Relaxed point defects in ZrEu4N4 (C2/c)

Each is one defect in a periodic cell, named by the atoms that it adds and removes. Nearby atoms may have rearranged, and its site needn't be the most stable one. Unless it was free, the lattice is the bulk crystal's, which may come from another functional.

One interstitial H atom (Eu24HN24Zr6, net moment 167 μB), relaxed in r2SCAN with the lattice free:
55
Lattice="-8.1591 -0.0002 5.7331 1.0398 -8.8877 5.7127 1.0348 8.8823 5.7051" pbc="T T T"
Zr -0.516 0.94 1.429
N 0.425 2.518 2.696
N -2.375 0.827 2.835
N 0.325 -0.786 2.887
Eu -1.517 -4.381 4.287
Zr -1.533 -0.899 4.293
Eu -4.598 0.906 4.299
Eu -1.532 2.503 4.289
N -0.594 -2.47 5.559
N -3.387 -0.782 5.7
N -0.689 0.826 5.743
N -6.822 0.822 5.755
N -0.416 -6.377 5.875
N -3.486 2.513 5.879
Eu -2.547 -6.413 7.148
Eu 0.507 -4.466 7.147
Eu -2.55 -2.463 7.147
Eu 0.522 -0.871 7.141
Zr -2.548 0.937 7.146
Eu 0.519 2.473 7.138
Eu -2.548 4.419 7.147
Eu 0.517 6.42 7.137
Eu -5.61 -0.865 7.155
Eu -5.605 2.491 7.163
N -4.667 -6.377 8.427
N -1.605 2.515 8.418
N -1.704 -0.788 8.604
N -4.404 0.834 8.551
H -4.587 4.461 8.58
N -4.502 -2.47 8.741
N -1.44 6.405 8.731
Eu -6.619 -6.384 10.02
Eu -3.549 -4.381 9.994
Eu -6.622 -2.435 10.019
Eu -0.494 -2.438 10.001
Zr -3.561 -0.897 10.014
Eu -6.626 0.909 10.013
Eu -0.497 0.906 9.998
Eu -3.562 2.513 10.001
Eu -6.626 4.503 10.013
Eu -3.569 6.432 9.997
N -2.624 -2.479 11.28
N -5.688 6.41 11.281
N -5.418 -0.782 11.407
N 0.714 -0.791 11.396
N -2.716 0.818 11.465
N -5.51 2.514 11.592
Eu -4.572 -2.478 12.872
Eu -1.508 -0.874 12.86
Zr -4.573 0.933 12.858
Eu -4.585 4.416 12.878
N -3.731 -0.799 14.321
N -6.43 0.823 14.268
N -6.53 -2.48 14.454
Zr -5.587 -0.902 15.726
